Relaxed structures: P-1 CaGe2O5(010) on P4/nmm BiOF(001)

2 cells of CaGe2O5(010) on 5 of BiOF(001), with [100] along [110]; the film is strained by −1.7% and −2.7% in the plane and +1.6% along its normal. The learned potential PET-MAD placed the film on the substrate, for up to three pairs of terminations. DFT then relaxed up to 6 Å on each side of the interface, with the rest of the substrate held and the rest of the film rigid, and the same atoms of each slab alone.

The interface (30 Bi, 16 Ca, 30 F, 32 Ge and 110 O atoms), relaxed in r2SCAN+rVV10:
218
Lattice="3.7289 3.7289 0 -11.1867 7.4578 0 0 0 53.76" pbc="T T F"
F -5.457 3.902 7.46
F -1.728 3.902 7.46
F 2.001 3.902 7.46
F -9.186 7.631 7.46
F -5.457 7.631 7.46
Bi -0.102 1.746 8.284
Bi -7.56 5.475 8.284
Bi -3.831 5.475 8.284
Bi -0.102 5.475 8.284
Bi -7.56 9.204 8.284
O -1.885 1.847 9.592
O 1.844 1.847 9.592
O -3.744 3.707 9.591
O -0.016 3.707 9.591
O -5.614 5.576 9.592
O -1.885 5.576 9.592
O -7.473 7.435 9.591
O -3.744 7.436 9.591
O -5.614 9.305 9.592
O -7.473 11.164 9.591
Bi -1.91 3.669 10.88
Bi 1.819 3.669 10.88
Bi -9.367 7.398 10.88
Bi -5.639 7.398 10.88
Bi -1.91 7.398 10.88
F 0.049 1.938 11.753
F -7.409 5.666 11.753
F -3.68 5.666 11.753
F 0.049 5.666 11.753
F -7.409 9.395 11.753
F -5.593 3.729 13.633
F -1.864 3.729 13.633
F 1.864 3.729 13.633
F -9.322 7.458 13.633
F -5.593 7.458 13.633
Bi 0 1.864 14.483
Bi -7.458 5.593 14.483
Bi -3.729 5.593 14.483
Bi 0 5.593 14.483
Bi -7.458 9.322 14.483
O 0 0 15.78
O -1.864 1.864 15.78
O 1.864 1.864 15.78
O -3.729 3.729 15.78
O 0 3.729 15.78
O -5.593 5.593 15.78
O -1.864 5.593 15.78
O -7.458 7.458 15.78
O -3.729 7.458 15.78
O -5.593 9.322 15.78
Bi -5.593 3.729 17.078
Bi -1.864 3.729 17.078
Bi 1.864 3.729 17.078
Bi -9.322 7.458 17.078
Bi -5.593 7.458 17.078
F 0 1.864 17.928
F -7.458 5.593 17.928
F -3.729 5.593 17.928
F 0 5.593 17.928
F -7.458 9.322 17.928
F -9.155 7.28 19.719
F 1.68 3.786 19.808
F -5.383 7.622 19.8
F -1.949 3.708 19.875
F -1.961 7.316 19.89
Bi -7.49 5.592 20.633
Bi -7.424 9.35 20.595
Bi -0.032 1.985 20.695
Bi -0.006 5.601 20.744
Bi -3.673 5.633 20.756
O -11.119 7.461 21.86
O -7.434 7.529 21.874
O -9.303 9.329 21.888
O -5.568 9.385 21.899
O -1.878 1.879 21.968
O -3.705 7.513 22.013
O -3.785 3.655 22.116
O -0.047 3.77 22.059
O -5.494 5.651 22.071
O -1.96 5.563 22.154
Bi -9.292 7.501 23.144
Bi 1.998 3.748 23.284
Bi -5.63 3.843 23.338
Bi -5.64 7.497 23.294
Bi -1.88 3.73 23.378
F -7.275 5.916 23.964
F -0.012 1.496 24.061
F -7.522 9.53 24.367
F -3.634 4.814 24.59
F -0.951 5.598 24.706
O -4.279 7.265 25.412
O 1.499 3.665 25.595
Ca -2.584 5.785 26.38
Ca -8.026 9.708 26.607
O -1.442 3.592 26.672
O -7.048 7.418 26.661
Ge -5.295 7.683 26.736
Ge 0.288 3.978 26.771
O -5.427 9.369 27.221
O 0.141 5.609 27.373
O -3.557 4.356 27.846
O -9.184 8.089 27.779
O 0.968 2.88 28.007
O -4.604 6.599 27.958
Ge -7.95 6.724 28.124
Ge -2.354 2.982 28.188
O -6.813 5.278 28.394
O -1.214 1.548 28.487
Ge 0.527 1.203 28.578
Ge -5.074 4.915 28.562
O -7.608 10.617 28.923
O -2.032 6.911 28.95
O -1.275 4.04 29.511
O -6.876 7.774 29.481
O -3.187 2.43 29.928
Ge -1.16 5.747 29.92
O -8.769 6.143 29.864
Ca -4.145 7.646 29.938
Ge -6.744 9.468 29.921
Ca 1.417 3.923 29.966
O 1.179 1.518 30.234
O -4.452 5.287 30.218
O -1.797 5.799 31.574
O -7.378 9.529 31.569
O -1.29 1.182 31.808
Ge 0.413 1.559 31.786
Ca -2.192 3.492 31.788
O -6.884 4.911 31.808
Ge -5.18 5.287 31.786
Ca -7.785 7.221 31.788
O 0.432 3.257 32.231
O -5.162 6.986 32.231
O -4.343 4.216 32.866
O -9.937 7.945 32.866
O 0.44 5.702 33.057
O -5.153 9.431 33.057
Ge 1.553 4.345 33.409
Ge -1.244 6.209 33.409
Ge -4.04 8.074 33.409
Ge -6.837 9.938 33.409
O 2.666 2.987 33.761
O -2.927 6.716 33.761
O -1.87 4.475 33.953
O -7.464 8.204 33.953
O -1.054 1.703 34.587
O -6.647 5.432 34.587
Ge -1.035 3.402 35.032
O 0.669 3.78 35.009
Ca -4.027 5.198 35.031
Ge -6.628 7.131 35.032
O -4.925 7.508 35.009
Ca -9.62 8.927 35.031
O -0.658 6.612 35.222
O -6.252 10.341 35.222
O -1.71 3.439 36.644
O -7.303 7.168 36.644
Ca 1.656 4.855 36.837
Ge -1.333 6.65 36.835
Ca -3.937 8.584 36.837
Ge -6.926 10.379 36.835
O -3.036 6.274 36.857
O -8.629 10.003 36.857
O 0.551 0.891 37.28
O -5.043 4.62 37.28
O -0.495 5.579 37.915
O -6.089 9.308 37.915
O 0.559 3.336 38.106
O -5.034 7.065 38.106
Ge 1.672 1.979 38.458
Ge -1.125 3.843 38.458
Ge -3.921 5.707 38.458
Ge -6.718 7.572 38.458
O -2.808 4.35 38.81
O -8.402 8.079 38.81
O -1.751 2.109 39.002
O -7.345 5.838 39.002
O 2.794 3.066 39.636
O -2.799 6.795 39.636
Ge -0.916 1.036 40.081
O 0.787 1.413 40.058
Ca -3.908 2.831 40.08
Ge -6.509 4.765 40.081
O -4.806 5.142 40.058
Ca -9.501 6.56 40.08
O -0.539 4.246 40.271
O -6.133 7.975 40.271
O 2.05 4.809 41.631
O -3.543 8.538 41.631
Ca 1.809 2.388 41.902
Ge -1.195 4.306 41.922
Ca -3.785 6.117 41.902
Ge -6.788 8.035 41.922
O -2.895 3.911 41.985
O -8.488 7.64 41.985
O -1.042 5.997 42.367
O -6.635 9.726 42.367
O -0.336 3.152 42.924
O -5.929 6.881 42.924
Ge -1.019 1.382 43.285
Ge -6.613 5.111 43.285
O 0.724 1.045 43.422
O -4.869 4.774 43.422
Ge -3.744 3.336 43.765
O 2.273 3.43 43.822
Ge -9.337 7.064 43.765
O -3.32 7.159 43.822
O -2.48 1.982 44.097
O -8.073 5.711 44.097
O -2.553 4.429 44.668
O -8.146 8.158 44.668
Ca 0.111 4.063 45.17
Ge -2.728 6.124 45.174
O -0.95 6.37 45.216
Ca -5.482 7.792 45.17
Ge -8.322 9.853 45.174
O -6.544 10.099 45.216
O 1.667 2.849 46.294
O -3.926 6.578 46.294

The strained slab of P-1 CaGe2O5(010) alone (16 Ca, 32 Ge and 80 O atoms), relaxed in r2SCAN+rVV10:
128
Lattice="3.7289 3.7289 0 -11.1867 7.4578 0 0 0 34.56" pbc="T T F"
O 1.545 3.453 6.903
O -4.049 7.182 6.902
O -1.409 3.682 8.001
Ge 0.368 3.924 8.034
Ca -2.481 5.99 8.032
O -7.003 7.411 8
Ge -5.226 7.653 8.034
Ca -8.074 9.719 8.031
O 0.203 5.618 8.549
O -5.391 9.347 8.549
O -3.584 4.349 9.141
O -9.178 8.078 9.141
O 0.964 2.894 9.389
Ge -2.334 2.982 9.447
O -4.629 6.622 9.389
Ge -7.928 6.711 9.447
O -1.214 1.534 9.773
O -6.807 5.263 9.772
Ge 0.531 1.21 9.927
Ge -5.063 4.939 9.927
O -2.013 6.893 10.284
O -7.606 10.622 10.284
O -1.298 4.045 10.845
O -6.891 7.774 10.845
O -3.174 2.411 11.216
O -8.768 6.14 11.216
Ca 1.434 3.93 11.312
Ge -1.146 5.738 11.276
Ca -4.16 7.658 11.312
Ge -6.739 9.467 11.276
O 1.172 1.519 11.587
O -4.421 5.248 11.587
O -1.785 5.803 12.925
O -7.378 9.532 12.925
Ge 0.411 1.561 13.139
Ca -2.194 3.494 13.141
Ge -5.182 5.29 13.139
Ca -7.787 7.223 13.141
O -1.292 1.185 13.161
O -6.886 4.913 13.161
O 0.43 3.26 13.584
O -5.163 6.989 13.584
O -4.345 4.218 14.218
O -9.938 7.947 14.218
O 0.438 5.705 14.41
O -5.155 9.434 14.41
Ge 1.551 4.347 14.761
Ge -1.245 6.211 14.761
Ge -4.042 8.076 14.761
Ge -6.839 9.94 14.761
O 2.664 2.989 15.114
O -2.929 6.718 15.114
O -1.872 4.477 15.305
O -7.466 8.206 15.305
O -1.056 1.706 15.939
O -6.649 5.435 15.939
Ge -1.037 3.404 16.384
O 0.667 3.782 16.361
Ca -4.029 5.2 16.384
Ge -6.63 7.133 16.384
O -4.927 7.511 16.361
Ca -9.622 8.929 16.384
O -0.66 6.614 16.574
O -6.254 10.343 16.574
O -1.712 3.441 17.997
O -7.305 7.17 17.997
Ca 1.654 4.857 18.19
O -3.038 6.276 18.21
Ge -1.335 6.652 18.188
Ca -3.939 8.586 18.19
O -8.631 10.005 18.21
Ge -6.928 10.381 18.188
O 0.549 0.894 18.633
O -5.044 4.622 18.633
O -0.497 5.581 19.267
O -6.091 9.31 19.267
O 0.557 3.339 19.459
O -5.036 7.067 19.459
Ge 1.67 1.981 19.81
Ge -1.127 3.845 19.81
Ge -3.923 5.71 19.81
Ge -6.72 7.574 19.81
O -2.81 4.352 20.163
O -8.404 8.081 20.163
O -1.753 2.111 20.354
O -7.347 5.84 20.354
O 2.792 3.069 20.988
O -2.801 6.797 20.988
Ge -0.918 1.038 21.433
O 0.785 1.416 21.41
Ca -3.91 2.834 21.432
Ge -6.511 4.767 21.433
O -4.808 5.144 21.41
Ca -9.503 6.563 21.432
O -0.541 4.248 21.623
O -6.135 7.977 21.623
O 2.049 4.811 22.983
O -3.545 8.54 22.983
Ca 1.807 2.39 23.254
O -2.897 3.913 23.338
Ge -1.196 4.309 23.275
Ca -3.787 6.119 23.254
O -8.49 7.642 23.338
Ge -6.79 8.037 23.275
O -1.043 5.999 23.72
O -6.637 9.728 23.72
O -0.338 3.154 24.276
O -5.931 6.883 24.276
Ge -1.021 1.384 24.637
Ge -6.615 5.113 24.637
O 0.722 1.047 24.775
O -4.871 4.776 24.775
Ge -3.745 3.338 25.118
Ge -9.339 7.067 25.118
O 2.271 3.432 25.175
O -3.322 7.161 25.175
O -2.482 1.984 25.449
O -8.075 5.713 25.449
O -2.555 4.432 26.021
O -8.148 8.161 26.021
Ca 0.109 4.065 26.523
Ge -2.73 6.127 26.527
Ca -5.484 7.794 26.523
Ge -8.323 9.855 26.527
O -0.952 6.372 26.568
O -6.546 10.101 26.568
O 1.665 2.851 27.647
O -3.928 6.58 27.647
